Relaxed point defects in Li2Mg2Al2Hg3S9 (P1)

Each is one defect in a periodic cell, named by the atoms that it adds and removes. Nearby atoms may have rearranged, and its site needn't be the most stable one. Unless it was free, the lattice is the bulk crystal's, which may come from another functional.

P in place of one S atom (Al6Hg9Li6Mg6PS26, charge -1), relaxed in r2SCAN+rVV10:
54
Lattice="6.1677 8.3745 0.001 8.8408 -1.9595 -5.3683 -2.6662 4.4526 -10.738" pbc="T T T"
P 6.98 4.322 -15.373
Hg 5.406 5.847 -14.335
S 11.548 9.51 -14.304
S 6.119 8.157 -13.546
S 10.012 6.38 -13.116
Li 9.914 10.889 -13.067
Li 4.401 9.391 -12.517
S 4.563 4.616 -12.161
Hg 8.025 7.621 -12.067
S 7.951 3.11 -11.593
S 5.278 11.432 -11.596
Mg 2.77 5.994 -11.267
S 9.019 9.792 -11.048
Al 6.238 4.269 -10.714
Al 3.538 12.603 -10.727
S 3.404 8.259 -10.645
S 12.288 8.282 -10.645
Mg 1.048 2.769 -10.078
S 6.993 6.315 -10.021
Al 4.544 1.132 -9.599
Al 1.825 9.488 -9.595
S 10.875 4.837 -9.38
S 2.091 4.789 -9.301
S 5.409 3.122 -8.926
Hg 5.204 7.907 -8.898
Hg 7.904 -0.406 -8.83
Hg 0.006 5.938 -8.53
Hg 8.922 5.96 -8.371
S 8.88 1.793 -8.219
S 6.174 10.104 -8.177
S 10.026 8.356 -7.752
Li 3.775 4.436 -7.675
Li -1.735 3.012 -7.164
Li 7.106 2.972 -7.161
S 13.376 6.513 -6.855
S 4.585 6.565 -6.812
Hg 8.048 9.592 -6.635
S 7.937 5.067 -6.219
Mg 5.482 -0.38 -5.911
Mg 2.793 8.001 -5.935
S 2.859 3.392 -5.678
S 11.667 3.396 -5.69
S 6.11 1.873 -5.275
Al 6.245 6.26 -5.324
Mg 1.035 4.744 -4.769
Mg 9.863 4.712 -4.7
S 7.01 8.285 -4.633
Al 4.552 3.081 -4.227
S 10.872 6.78 -3.992
S 5.391 5.099 -3.569
Hg 8.967 7.985 -2.954
S 3.843 1.987 -2.375
Li 3.692 6.377 -2.345
Hg 1.745 3.056 -1.128

P in place of one S atom (Al6Hg9Li6Mg6PS26, charge +1), loosely relaxed in r2SCAN+rVV10:
54
Lattice="6.1677 8.3745 0.001 8.8408 -1.9595 -5.3683 -2.6662 4.4526 -10.738" pbc="T T T"
S 11.665 9.467 -14.327
S 6.254 8.079 -13.605
Hg 8.392 4.697 -13.243
Li 9.986 10.796 -13.112
S 10.069 6.548 -13.003
S 4.551 4.557 -12.135
Hg 7.989 7.786 -11.864
S 5.218 11.128 -11.892
Mg 2.638 5.998 -11.48
S 7.918 3.128 -11.369
S 9.086 9.884 -11.008
Al 3.788 12.407 -10.753
Al 6.198 4.329 -10.572
S 3.381 8.141 -10.642
S 12.345 8.374 -10.578
Mg 7.016 10.911 -10.279
P -0.804 5.755 -10.091
S 6.991 6.358 -9.953
S 1.17 4.917 -9.868
Al 1.86 9.474 -9.624
Al 4.567 1.15 -9.512
S 10.957 4.877 -9.302
Hg 5.16 7.938 -8.854
Hg 7.958 -0.402 -8.812
S 5.272 3.214 -8.837
Hg 8.971 5.947 -8.339
S 6.158 10.119 -8.205
S 8.951 1.78 -8.1
Li 3.648 4.541 -7.666
S 10.063 8.344 -7.704
Li 7.143 3.024 -7.201
Li -1.687 3.047 -7.138
S 4.53 6.577 -6.813
S 13.596 6.618 -6.724
Hg 8.028 9.519 -6.694
S 7.938 5.068 -6.22
Mg 11.701 7.927 -5.889
S 2.785 3.399 -5.799
Mg 2.863 8.075 -5.83
S 11.724 3.363 -5.726
S 6.151 1.85 -5.358
Al 6.23 6.253 -5.361
Mg 9.915 4.693 -4.792
S 6.972 8.286 -4.682
Mg 1.133 4.763 -4.629
Al 4.503 3.095 -4.391
S 10.942 6.708 -3.983
S 5.362 5.055 -3.643
Hg 7.603 1.614 -3.353
Hg 8.976 7.944 -3.121
S 3.809 1.956 -2.592
Li 3.836 6.46 -2.292
Li 6.987 4.668 -1.913
Hg 1.781 3.026 -1.075

P in place of one S atom (Al6Hg9Li6Mg6PS26, charge +3), loosely relaxed in r2SCAN+rVV10:
54
Lattice="6.1677 8.3745 0.001 8.8408 -1.9595 -5.3683 -2.6662 4.4526 -10.738" pbc="T T T"
S 11.516 9.352 -14.226
S 6.203 8.304 -13.494
Li 9.96 10.87 -13.054
S 10.086 6.631 -12.954
Hg 8.973 4.614 -12.679
S 4.546 4.623 -12.179
Hg 7.895 7.85 -11.77
S 5.382 11.822 -11.808
S 7.801 2.959 -11.487
Mg 2.668 6.014 -11.411
S 9.097 9.92 -11.003
S 3.427 8.193 -10.672
Al 6.158 4.313 -10.629
P -0.758 5.281 -10.618
S 12.349 8.356 -10.553
Al 3.423 12.339 -10.623
Mg 7.16 11.026 -10.145
S 7.04 6.285 -9.968
Al 1.808 9.363 -9.661
S 1.104 5.094 -9.627
Al 4.574 1.145 -9.509
S 10.837 4.782 -9.41
S 5.305 3.201 -8.865
Hg 5.221 7.837 -8.885
Hg 7.952 -0.429 -8.787
Hg 9.002 5.93 -8.276
S 6.123 10.081 -8.267
S 8.88 1.728 -8.02
S 10.059 8.335 -7.712
Li 3.815 4.471 -7.543
Li 7.128 3.069 -7.192
Li 4.427 11.249 -7.185
S 13.453 6.479 -6.785
S 4.536 6.58 -6.824
Hg 8.051 9.589 -6.809
S 7.945 5.079 -6.19
Mg 5.549 -0.403 -5.917
S 2.77 3.387 -5.759
Mg 2.917 8.071 -5.786
S 11.633 3.211 -5.708
S 6.18 1.885 -5.357
Al 6.233 6.271 -5.37
Mg 9.908 4.675 -4.773
S 6.922 8.348 -4.751
Mg 1.016 4.623 -4.605
Al 4.539 3.127 -4.396
S 11.02 6.68 -4.021
S 5.343 5.111 -3.64
Hg 9.085 8.073 -3.643
Hg 7.596 1.821 -3.314
S 3.924 1.919 -2.612
Li 3.646 6.329 -2.35
Li 6.924 4.84 -1.889
Hg 1.891 2.928 -1.234

P in place of one S atom (Al6Hg9Li6Mg6PS26, charge +2, atomic moments summing to 0.6 μB), loosely relaxed in r2SCAN+rVV10:
54
Lattice="6.1677 8.3745 0.001 8.8408 -1.9595 -5.3683 -2.6662 4.4526 -10.738" pbc="T T T"
S 11.685 9.514 -14.33
S 6.269 8.065 -13.606
Hg 8.583 4.776 -13.191
Li 9.988 10.808 -13.106
S 10.108 6.643 -12.994
S 4.516 4.57 -12.134
S 5.212 11.132 -11.9
Hg 7.95 7.824 -11.813
S 7.869 3.126 -11.507
Mg 2.652 6.023 -11.443
S 9.101 9.901 -11.008
Al 3.775 12.412 -10.786
Al 6.179 4.337 -10.604
S 3.408 8.152 -10.63
S 12.358 8.358 -10.577
Mg 7.002 10.862 -10.295
P -0.777 5.783 -10.117
S 6.996 6.34 -9.953
S 1.114 4.904 -9.867
Al 1.922 9.513 -9.631
Al 4.581 1.141 -9.515
S 10.901 4.836 -9.31
S 5.32 3.195 -8.855
Hg 7.966 -0.445 -8.82
Hg 5.179 7.912 -8.812
Hg 8.957 5.951 -8.311
S 6.168 10.106 -8.208
S 8.919 1.748 -8.068
S 10.067 8.334 -7.713
Li 3.717 4.479 -7.621
Li -1.698 2.987 -7.155
Li 7.127 3.018 -7.165
S 4.513 6.549 -6.803
S 13.572 6.617 -6.728
Hg 8.048 9.512 -6.715
S 7.929 5.056 -6.202
Mg 5.522 -0.431 -5.89
S 2.742 3.391 -5.771
Mg 2.872 8.052 -5.796
S 11.751 3.405 -5.703
Al 6.213 6.232 -5.351
S 6.099 1.864 -5.318
Mg 9.901 4.711 -4.783
Mg 1.046 4.739 -4.651
S 6.954 8.28 -4.709
Al 4.454 3.109 -4.36
S 10.958 6.711 -3.982
S 5.341 5.053 -3.618
Hg 7.573 1.638 -3.337
Hg 8.933 7.847 -3.195
S 3.781 1.902 -2.557
Li 3.816 6.479 -2.333
Li 6.995 4.661 -1.92
Hg 1.942 3.172 -1.179

P in place of one S atom (Al6Hg9Li6Mg6PS26, atomic moments summing to 0.5 μB), relaxed in r2SCAN+rVV10:
54
Lattice="6.1677 8.3745 0.001 8.8408 -1.9595 -5.3683 -2.6662 4.4526 -10.738" pbc="T T T"
S 7.007 4.326 -15.401
S 11.593 9.52 -14.336
Hg 5.186 5.787 -14.195
S 6.142 8.021 -13.619
Li 9.915 10.828 -13.221
S 10.006 6.479 -13.123
S 4.52 4.464 -12.124
Hg 8.058 8.011 -12.049
S 7.941 3.086 -11.6
S 5.224 11.459 -11.644
Mg 2.793 6.011 -11.274
P 8.951 9.89 -10.844
Al 6.261 4.272 -10.686
S 3.46 8.267 -10.688
S 12.334 8.266 -10.661
Al 3.549 12.652 -10.741
S 6.997 6.343 -10.137
Mg 0.887 2.954 -10.039
Al 1.885 9.477 -9.629
Al 4.669 1.129 -9.536
S 10.865 4.814 -9.389
S 2.01 4.921 -9.299
S 5.483 3.145 -8.875
Hg 5.218 7.843 -8.894
Hg 14.103 7.861 -8.88
Hg 8.873 5.948 -8.458
Hg 0.083 6.134 -8.293
S 8.865 1.706 -8.196
S 6.169 10.067 -8.2
S 10.027 8.322 -7.766
Li 3.736 4.427 -7.71
Li -1.721 2.982 -7.186
Li 7.152 2.942 -7.118
S 4.554 6.54 -6.825
S 13.383 6.531 -6.836
Hg 8.063 9.598 -6.678
S 7.932 5.052 -6.274
Mg 11.601 7.941 -5.925
Mg 2.776 7.992 -5.945
S 2.869 3.372 -5.681
S 11.705 3.378 -5.712
Al 6.235 6.221 -5.365
S 6.115 1.801 -5.265
Mg 9.832 4.646 -4.765
Mg 1.039 4.704 -4.739
S 7.015 8.248 -4.69
Al 4.557 3.058 -4.234
S 10.834 6.707 -4.017
S 5.401 5.069 -3.59
Hg 8.937 7.929 -3.01
S 3.866 1.919 -2.385
Li 3.721 6.388 -2.374
Li 7.123 4.898 -1.847
Hg 1.887 3.167 -1.282
